Relaxed structures: Cu2WS4 on PtSe2

In the stack, the two sheets are strained by up to about 3% to share a cell.

The stack (Cu10Pt12S20Se24W5), relaxed in r2SCAN+rVV10:
71
Lattice="7.5048 0 0 -3.7524 19.1212 0 0 0 22.5061" pbc="T T F"
Se 0.003 2.136 7.014
Se 3.755 2.138 7.015
Se 1.875 5.325 7.012
Se 5.627 5.325 7.012
Se 0.002 8.511 7.013
Se 3.754 8.512 7.015
Se -1.876 11.699 7.017
Se 1.877 11.7 7.017
Se 0.001 14.884 7.019
Se 3.753 14.883 7.019
Se -1.876 18.071 7.016
Se 1.876 18.071 7.017
Pt 0 0 8.328
Pt 3.753 0 8.327
Pt 1.878 3.189 8.324
Pt 5.629 3.189 8.323
Pt 0 6.372 8.32
Pt 3.752 6.372 8.32
Pt -1.876 9.561 8.327
Pt 1.878 9.561 8.327
Pt 0 12.747 8.331
Pt 3.753 12.746 8.331
Pt -1.875 15.934 8.332
Pt 1.877 15.934 8.331
Se 1.875 1.059 9.63
Se 5.628 1.059 9.63
Se 0.003 4.237 9.638
Se 3.757 4.237 9.638
Se 1.872 7.419 9.624
Se 5.626 7.418 9.624
Se 0.002 10.608 9.645
Se 3.756 10.608 9.644
Se -1.876 13.797 9.644
Se 1.876 13.797 9.644
Se 0.002 16.985 9.647
Se 3.754 16.985 9.647
S 2.124 0.162 12.924
S 6.008 0.164 12.921
S 2.253 3.993 12.914
S 5.865 3.994 12.912
S -1.497 7.824 12.926
S 2.126 7.823 12.93
S -1.637 11.644 12.907
S 2.253 11.643 12.911
S -1.498 15.468 12.911
S 2.118 15.469 12.912
W 0.312 0.166 14.231
Cu 2.184 2.082 14.202
Cu 5.934 2.08 14.201
W 4.06 3.994 14.23
Cu 2.184 5.906 14.202
Cu 5.934 5.91 14.201
W 0.313 7.822 14.236
Cu -1.568 9.734 14.202
Cu 2.183 9.735 14.203
W 4.062 11.644 14.225
Cu -1.569 13.552 14.199
Cu 2.184 13.552 14.199
W 0.31 15.468 14.225
Cu -1.569 17.374 14.204
Cu 2.184 17.373 14.203
S 0.308 1.991 15.518
S 4.062 2.169 15.517
S 4.062 5.818 15.517
S 0.309 5.994 15.519
S 0.31 9.647 15.522
S 4.063 9.821 15.516
S 4.062 13.466 15.516
S 0.309 13.645 15.515
S 0.309 17.291 15.517
S 4.062 17.464 15.52
